Relaxed structures from a DFT study of gaseous PdH; name: palladium monohydride

They can include metastable forms and fragments. An ion may have rearranged or come apart. Learned potentials proposed many of the starting structures.

The neutral form of PdH (1 H and 1 Pd atoms, doublet), relaxed in ωB97X-D3(BJ):
2
pbc="F F F"
Pd 0.653 -0.158 -0.383
H -0.653 0.158 0.383

The cation of PdH (1 H and 1 Pd atoms, charge +1, singlet), relaxed in ωB97X-D3(BJ):
2
pbc="F F F"
Pd 0.62 -0.126 -0.362
H -0.62 0.126 0.362

The anion of PdH (1 H and 1 Pd atoms, charge -1, singlet), relaxed in ωB97X-D3(BJ):
2
pbc="F F F"
Pd 0.661 -0.134 -0.386
H -0.661 0.134 0.386
